Relaxed structures from a DFT study of H2S adsorbed on bare Cu2O(111)

They can include metastable forms and reference structures, such as a clean host or a free molecule. Learned potentials proposed many of the starting structures, and made any amorphous part.

A slab (64 Cu, 2 H, 32 O and 1 S atoms), relaxed in r2SCAN+rVV10 with the first 48 atoms held:
99
Lattice="11.9648 0 0 -5.9824 10.3618 0 0 0 26" pbc="T T F"
O 3.5 1.739 5
O 9.482 1.739 5
O 0.509 6.92 5
O 6.491 6.92 5
Cu -1.04 2.603 5.627
Cu 4.942 2.603 5.627
Cu -4.031 7.784 5.627
Cu 1.951 7.784 5.627
Cu 3.378 0.077 5.687
Cu 9.361 0.077 5.687
Cu 2.124 2.662 5.716
Cu 8.107 2.662 5.716
Cu 0.387 5.258 5.687
Cu 6.369 5.258 5.687
Cu -0.867 7.843 5.716
Cu 5.116 7.843 5.716
O 0.505 3.472 6.111
O 6.487 3.472 6.111
O -2.486 8.653 6.111
O 3.496 8.653 6.111
Cu -2.011 4.684 6.224
Cu 3.971 4.684 6.224
Cu -5.002 9.865 6.224
Cu 0.98 9.865 6.224
O -0.15 0.395 7.472
O 5.833 0.395 7.472
O -3.141 5.576 7.472
O 2.841 5.576 7.472
Cu 0.05 3.676 7.914
Cu 6.032 3.676 7.914
Cu -2.941 8.857 7.914
Cu 3.041 8.857 7.914
Cu 1.334 1.229 8.211
Cu 4.325 1.218 8.158
Cu 7.316 1.229 8.211
Cu 10.307 1.218 8.158
Cu -1.658 6.41 8.211
Cu 1.334 6.399 8.158
Cu 4.325 6.41 8.211
Cu 7.316 6.399 8.158
Cu 2.772 3.872 8.253
Cu 8.754 3.872 8.253
Cu -0.219 9.053 8.253
Cu 5.763 9.053 8.253
O 2.842 2.11 8.836
O 8.824 2.11 8.836
O -0.149 7.291 8.836
O 5.833 7.291 8.836
O 5.736 3.744 9.748
O -0.22 3.836 9.736
O -3.271 8.945 9.733
O 2.721 9.048 9.733
Cu 4.26 4.702 10.317
Cu 7.266 4.651 10.291
Cu 1.266 4.763 10.347
Cu -4.749 9.913 10.295
Cu 5.714 2.025 10.444
Cu -0.225 2.123 10.437
Cu -3.215 7.222 10.412
Cu 2.766 7.333 10.438
Cu -1.764 9.76 10.442
Cu 4.215 9.929 10.382
Cu -1.712 4.658 10.462
Cu 1.224 9.869 10.463
Cu 2.746 1.807 10.663
Cu 8.75 2.078 10.665
Cu 5.65 7.027 10.667
Cu -0.184 7.195 10.665
O 2.79 5.59 11.029
O 5.67 0.308 11.149
O 11.708 0.393 11.06
O 8.734 5.502 11.085
Cu 2.839 4.278 12.385
Cu 5.955 9.417 12.378
O 2.619 1.335 12.472
O 8.698 2.078 12.508
O 5.44 6.586 12.486
O -0.159 7.108 12.503
Cu 7.896 4.952 12.693
Cu 1.381 8.09 12.748
Cu 8.762 0.247 12.761
Cu 1.252 2.523 12.834
Cu -1.652 2.942 12.751
Cu -0.045 5.279 12.758
Cu -1.868 7.737 12.806
Cu 4.154 7.847 12.873
Cu -3.528 9.893 12.869
Cu 5.909 0.026 12.97
Cu 4.082 2.31 13.029
Cu 7.049 2.695 13.02
Cu 5.442 4.827 13.048
Cu 7.026 7.383 12.996
O -0.084 3.587 13.378
O 2.835 8.932 13.439
O -3.45 8.216 13.545
O 5.477 3.168 13.783
S 0.036 10.152 15.114
H 1.359 9.874 15.204
H 6.175 1.08 15.495

A slab (64 Cu, 2 H, 32 O and 1 S atoms), relaxed in r2SCAN+rVV10 with the first 48 atoms held:
99
Lattice="11.9648 0 0 -5.9824 10.3618 0 0 0 26" pbc="T T F"
O 3.5 1.739 5
O 9.482 1.739 5
O 0.509 6.92 5
O 6.491 6.92 5
Cu -1.04 2.603 5.627
Cu 4.942 2.603 5.627
Cu -4.031 7.784 5.627
Cu 1.951 7.784 5.627
Cu 3.378 0.077 5.687
Cu 9.361 0.077 5.687
Cu 2.124 2.662 5.716
Cu 8.107 2.662 5.716
Cu 0.387 5.258 5.687
Cu 6.369 5.258 5.687
Cu -0.867 7.843 5.716
Cu 5.116 7.843 5.716
O 0.505 3.472 6.111
O 6.487 3.472 6.111
O -2.486 8.653 6.111
O 3.496 8.653 6.111
Cu -2.011 4.684 6.224
Cu 3.971 4.684 6.224
Cu -5.002 9.865 6.224
Cu 0.98 9.865 6.224
O -0.15 0.395 7.472
O 5.833 0.395 7.472
O -3.141 5.576 7.472
O 2.841 5.576 7.472
Cu 0.05 3.676 7.914
Cu 6.032 3.676 7.914
Cu -2.941 8.857 7.914
Cu 3.041 8.857 7.914
Cu 1.334 1.229 8.211
Cu 4.325 1.218 8.158
Cu 7.316 1.229 8.211
Cu 10.307 1.218 8.158
Cu -1.658 6.41 8.211
Cu 1.334 6.399 8.158
Cu 4.325 6.41 8.211
Cu 7.316 6.399 8.158
Cu 2.772 3.872 8.253
Cu 8.754 3.872 8.253
Cu -0.219 9.053 8.253
Cu 5.763 9.053 8.253
O 2.842 2.11 8.836
O 8.824 2.11 8.836
O -0.149 7.291 8.836
O 5.833 7.291 8.836
O 5.736 3.748 9.747
O -0.227 3.829 9.736
O -3.263 8.949 9.735
O 2.721 9.049 9.733
Cu 4.261 4.704 10.318
Cu 7.266 4.656 10.287
Cu 1.261 4.757 10.341
Cu -4.747 9.91 10.295
Cu 5.714 2.029 10.443
Cu -0.23 2.115 10.436
Cu -3.213 7.225 10.414
Cu 2.765 7.332 10.436
Cu -1.757 9.765 10.445
Cu 4.216 9.924 10.385
Cu -1.718 4.654 10.462
Cu 1.224 9.867 10.466
Cu 2.745 1.807 10.663
Cu 8.735 2.072 10.666
Cu 5.659 7.033 10.667
Cu -0.183 7.184 10.664
O 2.785 5.587 11.023
O 11.709 0.386 11.063
O 8.733 5.504 11.088
O 5.675 0.315 11.155
Cu 2.822 4.27 12.375
Cu 5.972 9.423 12.389
O 2.614 1.328 12.471
O 8.668 2.066 12.51
O 5.461 6.605 12.487
O -0.153 7.079 12.5
Cu 7.896 4.93 12.689
Cu 1.395 8.068 12.708
Cu 8.731 0.243 12.787
Cu 1.241 2.508 12.834
Cu -1.678 2.923 12.757
Cu -0.048 5.249 12.753
Cu -1.862 7.712 12.798
Cu 4.164 7.856 12.872
Cu -3.514 9.888 12.878
Cu 5.899 0.038 12.978
Cu 4.069 2.312 13.029
Cu 7.025 2.684 13.04
Cu 5.442 4.843 13.035
Cu 7.049 7.391 13.009
O -0.105 3.56 13.379
O 2.828 8.92 13.438
O -3.422 8.216 13.569
O 5.454 3.19 13.772
H 1.131 9.342 15.133
S -0.013 10.073 15.116
H -0.8 8.976 15.217

A slab (64 Cu, 2 H, 32 O and 1 S atoms), relaxed in r2SCAN+rVV10 with the first 48 atoms held:
99
Lattice="11.9648 0 0 -5.9824 10.3618 0 0 0 26" pbc="T T F"
O 3.5 1.739 5
O 9.482 1.739 5
O 0.509 6.92 5
O 6.491 6.92 5
Cu -1.04 2.603 5.627
Cu 4.942 2.603 5.627
Cu -4.031 7.784 5.627
Cu 1.951 7.784 5.627
Cu 3.378 0.077 5.687
Cu 9.361 0.077 5.687
Cu 2.124 2.662 5.716
Cu 8.107 2.662 5.716
Cu 0.387 5.258 5.687
Cu 6.369 5.258 5.687
Cu -0.867 7.843 5.716
Cu 5.116 7.843 5.716
O 0.505 3.472 6.111
O 6.487 3.472 6.111
O -2.486 8.653 6.111
O 3.496 8.653 6.111
Cu -2.011 4.684 6.224
Cu 3.971 4.684 6.224
Cu -5.002 9.865 6.224
Cu 0.98 9.865 6.224
O -0.15 0.395 7.472
O 5.833 0.395 7.472
O -3.141 5.576 7.472
O 2.841 5.576 7.472
Cu 0.05 3.676 7.914
Cu 6.032 3.676 7.914
Cu -2.941 8.857 7.914
Cu 3.041 8.857 7.914
Cu 1.334 1.229 8.211
Cu 4.325 1.218 8.158
Cu 7.316 1.229 8.211
Cu 10.307 1.218 8.158
Cu -1.658 6.41 8.211
Cu 1.334 6.399 8.158
Cu 4.325 6.41 8.211
Cu 7.316 6.399 8.158
Cu 2.772 3.872 8.253
Cu 8.754 3.872 8.253
Cu -0.219 9.053 8.253
Cu 5.763 9.053 8.253
O 2.842 2.11 8.836
O 8.824 2.11 8.836
O -0.149 7.291 8.836
O 5.833 7.291 8.836
O 5.735 3.709 9.746
O -0.257 3.837 9.737
O -3.249 8.976 9.737
O 2.747 8.996 9.736
Cu 4.258 4.677 10.299
Cu 7.243 4.665 10.273
Cu -4.732 9.926 10.313
Cu 5.741 1.99 10.45
Cu -0.244 2.118 10.426
Cu -1.742 4.7 10.437
Cu 1.248 4.713 10.387
Cu -3.243 7.258 10.436
Cu 2.784 7.277 10.432
Cu 4.236 9.91 10.353
Cu -1.736 9.776 10.455
Cu 1.253 9.805 10.477
Cu 2.723 1.871 10.663
Cu 8.747 1.921 10.665
Cu 5.766 6.956 10.662
Cu -0.183 7.197 10.662
O 2.782 5.54 11.042
O 11.714 0.389 11.06
O 8.697 5.531 11.083
O 5.728 0.277 11.174
Cu 5.861 9.348 12.331
Cu 3 4.284 12.43
O 2.554 1.49 12.479
O 8.746 1.689 12.506
Cu 8.229 4.421 12.54
O 5.715 6.4 12.459
O -0.194 7.131 12.497
Cu 1.157 2.655 12.793
Cu 10.209 2.783 12.789
Cu -0.199 5.304 12.751
Cu -1.866 7.849 12.783
Cu 1.435 7.943 12.78
Cu -3.559 10.04 12.839
Cu 2.915 10.246 12.837
Cu 4.338 7.551 12.886
Cu 4.121 2.277 13.033
Cu 5.656 4.631 13
Cu 7.157 7.434 12.973
Cu -0.346 10.199 12.982
Cu 7.137 2.368 13.059
O -0.259 3.613 13.359
O 2.984 8.565 13.475
O -3.407 8.391 13.573
O 5.602 2.987 13.778
S -0.533 9.956 15.123
H -1.847 9.634 15.194
H 5.237 0.88 15.492

A slab (64 Cu, 2 H, 32 O and 1 S atoms), relaxed in r2SCAN+rVV10 with the first 48 atoms held:
99
Lattice="11.9648 0 0 -5.9824 10.3618 0 0 0 26" pbc="T T F"
O 3.5 1.739 5
O 9.482 1.739 5
O 0.509 6.92 5
O 6.491 6.92 5
Cu -1.04 2.603 5.627
Cu 4.942 2.603 5.627
Cu -4.031 7.784 5.627
Cu 1.951 7.784 5.627
Cu 3.378 0.077 5.687
Cu 9.361 0.077 5.687
Cu 2.124 2.662 5.716
Cu 8.107 2.662 5.716
Cu 0.387 5.258 5.687
Cu 6.369 5.258 5.687
Cu -0.867 7.843 5.716
Cu 5.116 7.843 5.716
O 0.505 3.472 6.111
O 6.487 3.472 6.111
O -2.486 8.653 6.111
O 3.496 8.653 6.111
Cu -2.011 4.684 6.224
Cu 3.971 4.684 6.224
Cu -5.002 9.865 6.224
Cu 0.98 9.865 6.224
O -0.15 0.395 7.472
O 5.833 0.395 7.472
O -3.141 5.576 7.472
O 2.841 5.576 7.472
Cu 0.05 3.676 7.914
Cu 6.032 3.676 7.914
Cu -2.941 8.857 7.914
Cu 3.041 8.857 7.914
Cu 1.334 1.229 8.211
Cu 4.325 1.218 8.158
Cu 7.316 1.229 8.211
Cu 10.307 1.218 8.158
Cu -1.658 6.41 8.211
Cu 1.334 6.399 8.158
Cu 4.325 6.41 8.211
Cu 7.316 6.399 8.158
Cu 2.772 3.872 8.253
Cu 8.754 3.872 8.253
Cu -0.219 9.053 8.253
Cu 5.763 9.053 8.253
O 2.842 2.11 8.836
O 8.824 2.11 8.836
O -0.149 7.291 8.836
O 5.833 7.291 8.836
O -0.248 3.708 9.746
O 5.726 3.838 9.737
O -3.235 8.995 9.737
O 2.735 8.977 9.737
Cu -1.724 4.676 10.298
Cu 1.259 4.664 10.272
Cu 1.251 9.925 10.315
Cu 5.74 2.118 10.426
Cu 4.241 4.702 10.435
Cu 7.232 4.712 10.39
Cu -3.199 7.276 10.432
Cu 2.74 7.258 10.436
Cu -1.746 9.909 10.351
Cu -0.241 1.988 10.45
Cu -4.729 9.803 10.479
Cu 4.248 9.776 10.457
Cu 2.768 1.918 10.665
Cu 8.708 1.873 10.663
Cu -0.213 6.954 10.662
Cu 5.8 7.197 10.661
O 8.765 5.539 11.044
O 5.732 0.389 11.058
O 2.714 5.531 11.081
O 11.713 0.276 11.179
Cu -0.129 9.349 12.333
Cu 8.996 4.287 12.434
O 8.542 1.495 12.48
O 2.772 1.679 12.506
Cu 2.259 4.407 12.532
O -0.26 6.398 12.458
O 5.788 7.13 12.497
Cu 7.144 2.66 12.792
Cu 4.232 2.775 12.791
Cu 5.78 5.303 12.751
Cu -4.546 7.939 12.781
Cu 4.116 7.851 12.779
Cu 2.425 10.044 12.838
Cu -3.055 10.235 12.839
Cu -1.64 7.544 12.888
Cu 10.111 2.276 13.034
Cu -0.318 4.628 12.998
Cu 1.177 7.439 12.973
Cu 5.625 10.197 12.985
Cu 1.163 2.359 13.059
O 5.725 3.612 13.359
O -2.996 8.555 13.477
O 2.577 8.396 13.573
O -0.37 2.984 13.777
S 5.429 9.932 15.124
H 4.119 9.59 15.183
H 11.181 0.847 15.509

A slab (64 Cu and 32 O atoms), relaxed in r2SCAN+rVV10 with the first 48 atoms held:
96
Lattice="11.9648 0 0 -5.9824 10.3618 0 0 0 26" pbc="T T F"
O 3.5 1.739 5
O 9.482 1.739 5
O 0.509 6.92 5
O 6.491 6.92 5
Cu -1.04 2.603 5.627
Cu 4.942 2.603 5.627
Cu -4.031 7.784 5.627
Cu 1.951 7.784 5.627
Cu 3.378 0.077 5.687
Cu 9.361 0.077 5.687
Cu 2.124 2.662 5.716
Cu 8.107 2.662 5.716
Cu 0.387 5.258 5.687
Cu 6.369 5.258 5.687
Cu -0.867 7.843 5.716
Cu 5.116 7.843 5.716
O 0.505 3.472 6.111
O 6.487 3.472 6.111
O -2.486 8.653 6.111
O 3.496 8.653 6.111
Cu -2.011 4.684 6.224
Cu 3.971 4.684 6.224
Cu -5.002 9.865 6.224
Cu 0.98 9.865 6.224
O -0.15 0.395 7.472
O 5.833 0.395 7.472
O -3.141 5.576 7.472
O 2.841 5.576 7.472
Cu 0.05 3.676 7.914
Cu 6.032 3.676 7.914
Cu -2.941 8.857 7.914
Cu 3.041 8.857 7.914
Cu 1.334 1.229 8.211
Cu 4.325 1.218 8.158
Cu 7.316 1.229 8.211
Cu 10.307 1.218 8.158
Cu -1.658 6.41 8.211
Cu 1.334 6.399 8.158
Cu 4.325 6.41 8.211
Cu 7.316 6.399 8.158
Cu 2.772 3.872 8.253
Cu 8.754 3.872 8.253
Cu -0.219 9.053 8.253
Cu 5.763 9.053 8.253
O 2.842 2.11 8.836
O 8.824 2.11 8.836
O -0.149 7.291 8.836
O 5.833 7.291 8.836
O -0.223 3.778 9.746
O 5.718 3.783 9.727
O -3.231 8.914 9.74
O 2.726 8.972 9.738
Cu 7.252 4.703 10.247
Cu 4.23 4.737 10.281
Cu -4.704 9.885 10.311
Cu 1.211 9.894 10.289
Cu 4.244 9.85 10.338
Cu -0.223 2.047 10.433
Cu 5.73 2.055 10.405
Cu -1.702 4.662 10.431
Cu 1.261 4.681 10.416
Cu -3.215 7.192 10.447
Cu 2.782 7.253 10.442
Cu -1.738 9.77 10.433
Cu 2.73 1.846 10.665
Cu 8.822 1.835 10.672
Cu 5.793 6.935 10.667
Cu -0.146 7.146 10.668
O 5.699 0.339 11.099
O 11.722 0.309 11.065
O 2.76 5.536 11.122
O 8.739 5.465 11.112
Cu 8.361 4.045 12.318
Cu 5.861 9.194 12.262
Cu 3.103 4.143 12.374
O 5.803 6.249 12.433
O 2.608 1.421 12.481
O 8.893 1.364 12.488
O -0.099 7.003 12.511
Cu 0.42 9.81 12.631
Cu 10.292 2.529 12.802
Cu 1.196 2.56 12.802
Cu -0.159 5.178 12.766
Cu -1.725 7.814 12.81
Cu -3.477 9.972 12.826
Cu 5.78 4.447 12.891
Cu 7.236 7.331 12.881
Cu 4.418 7.354 12.946
Cu 4.218 2.141 12.986
Cu 7.268 2.053 13.005
Cu 1.505 7.712 13.019
Cu 2.936 9.947 12.975
O -0.248 3.482 13.352
O -3.337 8.298 13.467
O 5.758 2.793 13.641
O 3.072 8.291 13.681
